Relaxed structures from a DFT study of interstitial C at the metastable form of the coincidence interface of IrAl(110) with O-terminated α-quartz SiO2(0001)

They can include metastable forms and reference structures, such as a clean host or a free molecule. Learned potentials proposed many of the starting structures, and made any amorphous part.

A slab (Al63CIr63O72Si30), relaxed in r2SCAN with the first 38 atoms held:
229
Lattice="0 8.4671 0 -14.9678 0 0 0 0 36.99" pbc="T T F"
Si -12.256 1.557 15.006
Si -9.775 5.786 15.06
Si -14.774 5.717 15.226
Si -7.332 1.705 15.258
Si -2.222 1.683 15.301
Si -4.748 5.97 15.283
O -13.635 0.93 15.491
O -1.036 4.882 15.821
O -11.019 5.281 15.92
O -5.954 1.797 16.132
O -8.52 5.962 16.1
O -3.39 6.124 16.163
O -8.517 1.455 16.341
O -11.308 1.643 16.339
O -3.344 1.231 16.429
O -0.981 1.627 16.401
O -5.862 5.511 16.428
O -13.757 5.891 16.5
Al -14.227 0.885 17.113
Al -2.142 5.131 17.144
Al -4.931 0.855 17.307
Al -7.631 5.021 17.32
Al -10.831 0.613 17.726
Al -10.921 5.033 17.654
Al -1.972 0.691 17.846
Al -7.91 0.736 17.88
Al -13.835 4.81 17.919
Ir -12.252 2.88 18.032
Al -4.904 4.964 17.968
Ir -9.26 7.102 18.038
Ir -6.34 2.924 18.108
Ir -0.523 2.973 18.095
Ir -9.247 3.054 18.079
Ir -3.344 3.057 18.126
Ir -12.515 7.248 18.087
Ir -3.443 7.165 18.106
Ir -0.326 7.245 18.101
Ir -6.288 7.28 18.102
O -8.824 2.951 6.507
O -11.389 7.232 6.533
O -6.11 7.229 6.502
O -13.979 2.891 6.639
O -3.603 3.047 6.624
O -1.385 7.3 6.613
O -4.642 2.224 7.545
O -7.114 6.479 7.521
O -9.7 2.215 7.646
O -12.211 6.389 7.639
O -2.298 6.428 7.619
O -14.848 2.109 7.75
Si -8.728 3.461 8.038
Si -6.168 7.693 8.049
Si -11.302 7.661 8.09
Si -13.899 3.358 8.185
Si -3.752 3.423 8.189
Si -1.386 7.647 8.193
O -6.808 0.611 8.499
O -9.347 4.845 8.514
O -12.012 0.505 8.649
O -14.558 4.717 8.691
O -4.457 4.764 8.683
O -2.09 0.483 8.78
O -7.455 3.126 8.973
O -9.992 7.357 8.985
O -12.622 3.03 9.113
O -5 7.322 9.099
O -0.146 7.265 9.15
O -2.619 3.027 9.269
Si -6.961 1.736 9.638
Si -9.465 5.978 9.652
Si -12.07 1.657 9.773
Si -14.561 5.889 9.796
Si -4.508 5.94 9.779
Si -2.111 1.628 9.908
O -10.602 1.929 10.388
O -5.556 2.003 10.4
O -13.076 6.16 10.363
O -8.033 6.236 10.363
O -3.052 6.181 10.438
O -0.649 1.857 10.547
O -8.052 1.227 10.712
O -10.537 5.474 10.752
O -13.092 1.183 10.941
O -0.585 5.446 11.008
O -5.548 5.53 10.951
O -3.146 1.179 11.079
Si -9.483 1.393 11.428
Si -11.975 5.678 11.45
Si -7.042 5.706 11.53
Si -4.629 1.5 11.629
Si -2.052 5.719 11.624
Si -14.513 1.446 11.659
O -9.899 8.418 12.017
O -12.429 4.273 12.09
O -7.538 4.277 12.092
O -5.271 0.189 12.312
O -2.614 4.387 12.346
O -0.009 0.111 12.44
O -9.352 2.457 12.634
O -11.878 6.805 12.6
O -14.395 2.657 12.72
O -1.995 6.889 12.733
O -4.544 2.65 12.763
O -7.024 6.764 12.758
Si -10.857 7.893 13.214
Si -13.338 3.733 13.309
Si -8.475 3.652 13.253
Si -6.181 7.951 13.445
Si -3.585 3.74 13.456
Si -1.026 7.923 13.505
O -11.645 0.685 13.802
O -9.443 4.783 13.838
O -14.135 4.962 13.961
O -7.189 0.518 14.16
O -1.985 0.583 14.168
O -4.539 4.839 14.159
O -12.413 3.055 14.429
O -9.993 7.245 14.398
O -7.552 3.094 14.463
O -2.669 3.042 14.6
O -5.19 7.35 14.589
O -0.247 7.176 14.692
Ir -9.375 0.666 20.048
Al -13.833 2.767 19.977
Al -10.837 2.793 20.022
Ir -12.358 4.904 20.049
Al -10.864 7.018 19.96
Al -1.868 7.022 20.029
Ir -12.336 0.676 20.078
Ir -6.38 0.69 20.109
Ir -3.384 0.684 20.083
Ir -0.396 0.716 20.092
Al -7.861 2.804 20.063
Al -4.87 2.781 20.081
Al -1.896 2.815 20.116
Ir -9.378 4.92 20.075
Ir -6.384 4.918 20.091
Ir -3.369 4.938 20.131
Ir -0.373 4.911 20.076
Al -13.867 7.043 20.099
Al -7.863 7.012 20.056
Al -4.877 7.045 20.109
Al -13.838 0.69 22.135
Al -10.877 0.677 22.135
Al -7.88 0.679 22.141
Al -1.885 0.688 22.138
Al -13.858 4.911 22.122
Al -10.852 4.917 22.123
Al -7.893 4.917 22.143
Al -4.883 4.919 22.145
Al -4.878 0.684 22.161
Ir -12.354 2.799 22.174
Ir -9.372 2.778 22.178
Ir -6.377 2.797 22.205
Ir -3.389 2.798 22.209
Ir -0.371 2.792 22.197
Al -1.863 4.92 22.16
Ir -12.35 7.014 22.176
Ir -9.38 7.035 22.182
Ir -6.385 7.024 22.198
Ir -3.37 7.031 22.208
Ir -0.387 7.041 22.188
Ir -12.356 0.67 24.276
Ir -9.375 0.667 24.278
Ir -6.385 0.666 24.273
Ir -3.38 0.67 24.277
Ir -0.373 0.672 24.272
Al -13.848 2.792 24.305
Al -10.858 2.787 24.301
Al -7.876 2.787 24.286
Al -4.88 2.787 24.331
Al -1.88 2.788 24.288
Ir -12.35 4.906 24.255
Ir -9.373 4.906 24.267
Ir -6.379 4.908 24.272
Ir -3.381 4.903 24.271
Ir -0.374 4.908 24.269
Al -13.844 7.028 24.285
Al -10.877 7.03 24.313
Al -7.891 7.029 24.297
Al -4.881 7.026 24.287
Al -1.864 7.027 24.312
Al -13.85 0.68 26.42
Al -7.865 0.665 26.428
Al -4.919 0.685 26.395
Al -1.856 0.659 26.372
Ir -12.346 2.786 26.357
Ir -9.329 2.777 26.377
Ir -6.4 2.786 26.39
Ir -3.361 2.778 26.403
Ir -0.413 2.803 26.38
Al -13.816 4.902 26.382
Al -10.873 4.896 26.404
Al -7.871 4.919 26.378
Al -4.871 4.9 26.382
Al -1.901 4.92 26.372
Ir -12.373 7.024 26.403
Ir -9.386 7.033 26.383
Ir -6.373 7.033 26.367
Ir -3.397 7.037 26.353
Ir -0.344 7.007 26.379
Al -10.863 0.682 26.451
Ir -3.408 0.617 28.408
Ir -0.439 0.591 28.442
Ir -9.316 4.966 28.404
Ir -6.392 4.96 28.403
Ir -3.352 4.984 28.43
Ir -0.366 4.958 28.392
Ir -9.369 0.608 28.511
Ir -6.313 0.625 28.531
Ir -12.348 0.887 28.5
Ir -12.405 4.766 28.466
Al -1.866 7.013 28.543
Al -13.998 2.763 28.576
Al -10.699 2.86 28.635
Al -4.888 2.872 28.56
Al -10.892 6.876 28.621
Al -4.887 6.957 28.578
Al -7.86 7.057 28.622
Ir -7.864 2.746 28.842
Ir -1.878 2.779 28.821
Ir -13.733 7.135 28.993
C -12.294 7.875 29.951
Al -2.004 1.005 30.424
Al -7.854 4.552 30.366
Al -1.847 4.575 30.393
Al -13.895 5.183 30.436
Al -10.711 0.401 30.498
Al -4.826 0.637 30.499

A slab (Al63CIr63O72Si30), relaxed in r2SCAN with the first 38 atoms held:
229
Lattice="0 8.4671 0 -14.9678 0 0 0 0 36.99" pbc="T T F"
Si -12.256 1.557 15.006
Si -9.775 5.786 15.06
Si -14.774 5.717 15.226
Si -7.332 1.705 15.258
Si -2.222 1.683 15.301
Si -4.748 5.97 15.283
O -13.635 0.93 15.491
O -1.036 4.882 15.821
O -11.019 5.281 15.92
O -5.954 1.797 16.132
O -8.52 5.962 16.1
O -3.39 6.124 16.163
O -8.517 1.455 16.341
O -11.308 1.643 16.339
O -3.344 1.231 16.429
O -0.981 1.627 16.401
O -5.862 5.511 16.428
O -13.757 5.891 16.5
Al -14.227 0.885 17.113
Al -2.142 5.131 17.144
Al -4.931 0.855 17.307
Al -7.631 5.021 17.32
Al -10.831 0.613 17.726
Al -10.921 5.033 17.654
Al -1.972 0.691 17.846
Al -7.91 0.736 17.88
Al -13.835 4.81 17.919
Ir -12.252 2.88 18.032
Al -4.904 4.964 17.968
Ir -9.26 7.102 18.038
Ir -6.34 2.924 18.108
Ir -0.523 2.973 18.095
Ir -9.247 3.054 18.079
Ir -3.344 3.057 18.126
Ir -12.515 7.248 18.087
Ir -3.443 7.165 18.106
Ir -0.326 7.245 18.101
Ir -6.288 7.28 18.102
O -8.825 2.95 6.508
O -11.39 7.233 6.535
O -6.11 7.227 6.504
O -13.979 2.889 6.639
O -3.603 3.046 6.625
O -1.386 7.297 6.615
O -4.642 2.222 7.546
O -7.115 6.477 7.522
O -9.7 2.212 7.648
O -12.21 6.388 7.64
O -2.298 6.425 7.621
O -14.847 2.108 7.752
Si -8.729 3.459 8.04
Si -11.301 7.661 8.092
Si -6.169 7.691 8.05
Si -13.897 3.357 8.185
Si -3.753 3.421 8.19
Si -1.387 7.645 8.194
O -6.809 0.609 8.501
O -9.348 4.843 8.516
O -12.011 0.502 8.654
O -14.556 4.717 8.69
O -4.458 4.761 8.685
O -2.09 0.481 8.78
O -7.456 3.124 8.975
O -9.989 7.357 8.985
O -12.62 3.029 9.112
O -5.002 7.319 9.101
O -0.147 7.264 9.152
O -2.619 3.025 9.27
Si -6.961 1.734 9.639
Si -9.464 5.977 9.653
Si -12.068 1.657 9.774
Si -14.56 5.888 9.796
Si -4.509 5.938 9.78
Si -2.111 1.626 9.909
O -10.6 1.93 10.389
O -5.554 2.003 10.399
O -13.076 6.16 10.363
O -8.031 6.235 10.363
O -3.051 6.179 10.438
O -0.649 1.854 10.547
O -8.05 1.227 10.715
O -10.536 5.476 10.754
O -13.09 1.186 10.943
O -0.585 5.443 11.008
O -5.546 5.528 10.954
O -3.145 1.177 11.079
Si -9.483 1.392 11.43
Si -11.975 5.678 11.451
Si -7.042 5.704 11.531
Si -4.629 1.499 11.629
Si -2.051 5.718 11.624
Si -14.513 1.447 11.66
O -9.901 8.417 12.016
O -12.429 4.272 12.089
O -7.539 4.275 12.091
O -5.273 0.188 12.311
O -2.613 4.387 12.347
O -0.006 0.112 12.441
O -9.352 2.455 12.637
O -11.879 6.804 12.602
O -14.397 2.658 12.72
O -1.993 6.89 12.731
O -4.544 2.649 12.764
O -7.024 6.762 12.76
Si -10.857 7.893 13.214
Si -13.339 3.733 13.309
Si -8.476 3.652 13.254
Si -6.181 7.951 13.445
Si -3.585 3.739 13.456
Si -1.025 7.923 13.505
O -11.645 0.685 13.802
O -9.444 4.783 13.837
O -14.134 4.963 13.961
O -7.189 0.519 14.159
O -1.985 0.583 14.168
O -4.539 4.839 14.158
O -12.413 3.055 14.428
O -9.993 7.245 14.399
O -7.552 3.095 14.464
O -2.669 3.043 14.601
O -5.19 7.351 14.59
O -0.247 7.177 14.693
Ir -9.377 0.668 20.044
Al -13.834 2.767 19.977
Al -10.838 2.794 20.021
Al -10.865 7.019 19.958
Al -1.869 7.023 20.028
Ir -12.339 0.676 20.081
Ir -6.379 0.694 20.105
Ir -3.381 0.686 20.083
Ir -0.396 0.716 20.097
Al -7.861 2.806 20.061
Al -4.868 2.784 20.079
Al -1.895 2.817 20.116
Ir -12.36 4.904 20.052
Ir -9.379 4.922 20.072
Ir -6.383 4.921 20.088
Ir -3.367 4.94 20.131
Ir -0.373 4.911 20.082
Al -13.869 7.044 20.099
Al -7.861 7.015 20.051
Al -4.875 7.048 20.107
Al -13.84 0.692 22.139
Al -10.878 0.68 22.131
Al -7.878 0.685 22.132
Al -1.887 0.692 22.141
Al -13.86 4.91 22.127
Al -10.853 4.916 22.12
Al -7.892 4.921 22.136
Al -4.882 4.925 22.143
Al -4.877 0.689 22.155
Ir -12.357 2.802 22.179
Ir -9.373 2.782 22.172
Ir -6.376 2.803 22.2
Ir -3.388 2.803 22.209
Ir -0.371 2.795 22.208
Al -1.865 4.923 22.164
Ir -12.353 7.012 22.181
Ir -9.38 7.039 22.172
Ir -6.385 7.03 22.192
Ir -3.368 7.036 22.208
Ir -0.388 7.041 22.196
Ir -12.355 0.673 24.279
Ir -9.372 0.676 24.266
Ir -6.383 0.675 24.264
Ir -3.383 0.678 24.274
Ir -0.373 0.68 24.284
Al -13.844 2.789 24.321
Al -10.858 2.786 24.302
Al -7.873 2.796 24.274
Al -4.882 2.799 24.327
Al -1.887 2.796 24.292
Ir -12.355 4.896 24.271
Ir -9.374 4.908 24.256
Ir -6.382 4.918 24.267
Ir -3.38 4.914 24.271
Ir -0.371 4.91 24.292
Al -13.853 7.031 24.278
Al -10.865 7.032 24.289
Al -7.89 7.035 24.286
Al -4.884 7.035 24.28
Al -1.864 7.035 24.319
Ir -3.402 7.052 26.349
Al -13.848 0.684 26.426
Al -10.852 0.674 26.43
Al -7.864 0.677 26.412
Al -4.927 0.699 26.391
Al -1.875 0.674 26.37
Ir -12.331 2.76 26.408
Ir -9.325 2.789 26.366
Ir -6.405 2.798 26.38
Ir -3.366 2.792 26.4
Ir -0.413 2.798 26.404
Al -13.816 4.901 26.403
Al -10.856 4.901 26.389
Al -7.875 4.929 26.378
Al -4.881 4.913 26.379
Al -1.911 4.931 26.38
Ir -12.374 7.027 26.37
Ir -9.39 7.044 26.36
Ir -6.378 7.047 26.36
Ir -0.345 7.044 26.404
Ir -3.417 0.651 28.405
Ir -9.328 5.031 28.403
Ir -6.404 4.973 28.401
Ir -3.371 5.013 28.43
Ir -0.398 5.004 28.413
Ir -9.369 0.578 28.487
Ir -6.334 0.65 28.525
Ir -12.346 4.756 28.472
Al -1.924 7.065 28.523
Ir -0.387 0.664 28.575
Ir -12.36 0.922 28.628
Al -14.02 2.872 28.574
Al -10.614 2.883 28.619
Al -4.908 2.895 28.553
Al -10.947 6.962 28.551
Al -4.9 6.987 28.577
Al -7.837 7.068 28.621
Ir -1.921 2.818 28.844
Ir -7.91 2.76 28.869
Ir -13.672 7.026 28.863
C -13.855 0.161 29.756
Al -7.873 4.57 30.366
Al -1.888 4.617 30.41
Al -13.859 5.173 30.436
Al -10.631 0.714 30.514
Al -4.885 0.683 30.508
Al -2.22 1.159 30.526

A slab (Al63CIr63O72Si30), relaxed in r2SCAN with the first 38 atoms held:
229
Lattice="0 8.4671 0 -14.9678 0 0 0 0 36.99" pbc="T T F"
Si -12.256 1.557 15.006
Si -9.775 5.786 15.06
Si -14.774 5.717 15.226
Si -7.332 1.705 15.258
Si -2.222 1.683 15.301
Si -4.748 5.97 15.283
O -13.635 0.93 15.491
O -1.036 4.882 15.821
O -11.019 5.281 15.92
O -5.954 1.797 16.132
O -8.52 5.962 16.1
O -3.39 6.124 16.163
O -8.517 1.455 16.341
O -11.308 1.643 16.339
O -3.344 1.231 16.429
O -0.981 1.627 16.401
O -5.862 5.511 16.428
O -13.757 5.891 16.5
Al -14.227 0.885 17.113
Al -2.142 5.131 17.144
Al -4.931 0.855 17.307
Al -7.631 5.021 17.32
Al -10.831 0.613 17.726
Al -10.921 5.033 17.654
Al -1.972 0.691 17.846
Al -7.91 0.736 17.88
Al -13.835 4.81 17.919
Ir -12.252 2.88 18.032
Al -4.904 4.964 17.968
Ir -9.26 7.102 18.038
Ir -6.34 2.924 18.108
Ir -0.523 2.973 18.095
Ir -9.247 3.054 18.079
Ir -3.344 3.057 18.126
Ir -12.515 7.248 18.087
Ir -3.443 7.165 18.106
Ir -0.326 7.245 18.101
Ir -6.288 7.28 18.102
O -8.826 2.95 6.51
O -11.395 7.229 6.538
O -6.112 7.231 6.506
O -13.983 2.893 6.642
O -3.609 3.048 6.627
O -1.388 7.301 6.618
O -4.648 2.226 7.549
O -7.118 6.482 7.525
O -12.216 6.389 7.646
O -2.303 6.43 7.623
O -9.703 2.215 7.65
O -14.852 2.111 7.753
Si -8.732 3.462 8.041
Si -11.307 7.661 8.094
Si -6.172 7.696 8.053
Si -13.902 3.36 8.189
Si -3.757 3.425 8.191
Si -1.39 7.648 8.197
O -6.811 0.615 8.502
O -9.351 4.847 8.514
O -12.015 0.506 8.652
O -14.561 4.719 8.694
O -4.46 4.767 8.685
O -2.093 0.486 8.782
O -7.46 3.128 8.979
O -9.996 7.358 8.989
O -12.625 3.031 9.116
O -5.006 7.325 9.105
O -0.152 7.267 9.156
O -2.625 3.029 9.272
Si -6.965 1.738 9.642
Si -9.47 5.978 9.654
Si -12.074 1.658 9.776
Si -14.566 5.89 9.801
Si -4.513 5.942 9.782
Si -2.116 1.63 9.911
O -10.606 1.93 10.392
O -5.559 2.007 10.403
O -13.081 6.163 10.368
O -8.037 6.236 10.366
O -3.056 6.185 10.441
O -0.654 1.862 10.549
O -8.055 1.228 10.715
O -10.542 5.472 10.753
O -13.097 1.183 10.942
O -0.591 5.444 11.011
O -5.551 5.529 10.953
O -3.15 1.18 11.081
Si -9.488 1.391 11.431
Si -11.98 5.676 11.452
Si -7.047 5.703 11.532
Si -4.634 1.498 11.631
Si -2.058 5.716 11.627
Si -14.519 1.445 11.66
O -9.905 8.416 12.015
O -12.437 4.269 12.087
O -7.543 4.273 12.09
O -5.278 0.183 12.306
O -2.625 4.381 12.339
O -0.019 0.106 12.432
O -9.356 2.453 12.64
O -11.88 6.798 12.606
O -14.399 2.65 12.727
O -2 6.88 12.742
O -4.549 2.641 12.773
O -7.028 6.759 12.764
Si -10.859 7.891 13.215
Si -13.341 3.73 13.31
Si -8.478 3.65 13.254
Si -6.183 7.949 13.444
Si -3.589 3.736 13.457
Si -1.029 7.919 13.506
O -11.647 0.683 13.802
O -9.444 4.783 13.837
O -14.137 4.96 13.961
O -7.188 0.519 14.159
O -1.986 0.582 14.168
O -4.541 4.837 14.159
O -12.412 3.055 14.428
O -9.992 7.245 14.399
O -7.553 3.095 14.464
O -2.667 3.043 14.599
O -5.19 7.35 14.588
O -0.244 7.177 14.691
Al -13.832 2.769 19.971
Al -10.83 2.796 20.019
Ir -12.354 4.908 20.039
Al -10.858 7.021 19.96
Al -1.875 7.025 20.025
Ir -12.328 0.679 20.068
Ir -9.367 0.669 20.053
Ir -6.383 0.691 20.12
Ir -3.393 0.686 20.081
Ir -0.399 0.719 20.082
Al -7.858 2.806 20.067
Al -4.872 2.783 20.085
Al -1.903 2.818 20.113
Ir -9.369 4.923 20.079
Ir -6.382 4.919 20.101
Ir -3.376 4.941 20.133
Ir -0.378 4.914 20.067
Al -13.867 7.046 20.093
Al -7.859 7.015 20.061
Al -4.881 7.048 20.114
Al -13.834 0.695 22.115
Al -10.867 0.68 22.133
Al -1.894 0.694 22.124
Al -13.858 4.916 22.103
Al -10.847 4.923 22.116
Al -7.878 0.681 22.164
Al -4.882 0.686 22.176
Ir -12.348 2.804 22.153
Ir -9.362 2.784 22.189
Ir -6.377 2.8 22.225
Ir -3.395 2.801 22.212
Ir -0.374 2.796 22.179
Al -7.888 4.922 22.156
Al -4.883 4.924 22.157
Al -1.87 4.924 22.154
Ir -12.345 7.021 22.154
Ir -9.37 7.041 22.192
Ir -6.386 7.026 22.221
Ir -3.375 7.036 22.21
Ir -0.393 7.047 22.172
Ir -12.355 0.671 24.246
Ir -0.377 0.682 24.239
Ir -12.349 4.916 24.214
Ir -0.374 4.914 24.246
Al -13.846 7.029 24.246
Ir -9.376 0.671 24.31
Ir -6.385 0.668 24.31
Ir -3.373 0.675 24.279
Al -13.85 2.801 24.272
Al -10.856 2.788 24.286
Al -7.867 2.788 24.309
Al -1.878 2.8 24.281
Ir -9.367 4.918 24.28
Ir -6.379 4.916 24.308
Ir -3.383 4.91 24.272
Al -10.869 7.04 24.298
Al -7.894 7.042 24.339
Al -4.881 7.034 24.306
Al -1.862 7.029 24.307
Al -4.877 2.791 24.353
Al -13.87 0.676 26.338
Ir -12.348 2.815 26.284
Ir -12.39 7.007 26.341
Ir -0.331 7.014 26.347
Al -4.873 0.694 26.404
Al -1.817 0.663 26.355
Ir -9.332 2.789 26.375
Ir -6.383 2.773 26.43
Ir -3.336 2.794 26.4
Ir -0.402 2.817 26.362
Al -13.829 4.898 26.36
Al -10.897 4.889 26.38
Al -7.866 4.927 26.396
Al -4.86 4.903 26.409
Al -1.882 4.931 26.371
Ir -3.388 7.033 26.352
Ir -9.418 7.063 26.441
Ir -6.378 7.068 26.438
Al -10.912 0.705 26.491
Al -7.896 0.691 26.508
Ir -3.3 0.621 28.37
Ir -0.374 0.599 28.423
Ir -12.588 1.085 28.416
Ir -9.341 4.908 28.392
Ir -6.406 4.919 28.438
Ir -3.321 4.991 28.437
Ir -0.349 5.033 28.405
Ir -12.444 4.676 28.452
Al -11.027 6.73 28.534
Al -1.83 7.048 28.528
Al -10.734 2.804 28.625
Al -4.781 2.88 28.585
Al -4.834 6.926 28.603
Al -7.894 7.052 28.593
Ir -6.072 0.645 28.696
Al -14.201 2.838 28.733
Ir -9.817 0.428 28.823
Ir -7.988 2.61 28.882
Ir -1.839 2.79 28.855
Ir -13.52 7.172 29.02
C -7.951 0.713 29.21
Al -7.892 4.546 30.332
Al -11.791 8.403 30.324
Al -1.872 0.95 30.408
Al -1.818 4.614 30.389
Al -13.838 5.313 30.445
Al -4.504 0.604 30.597
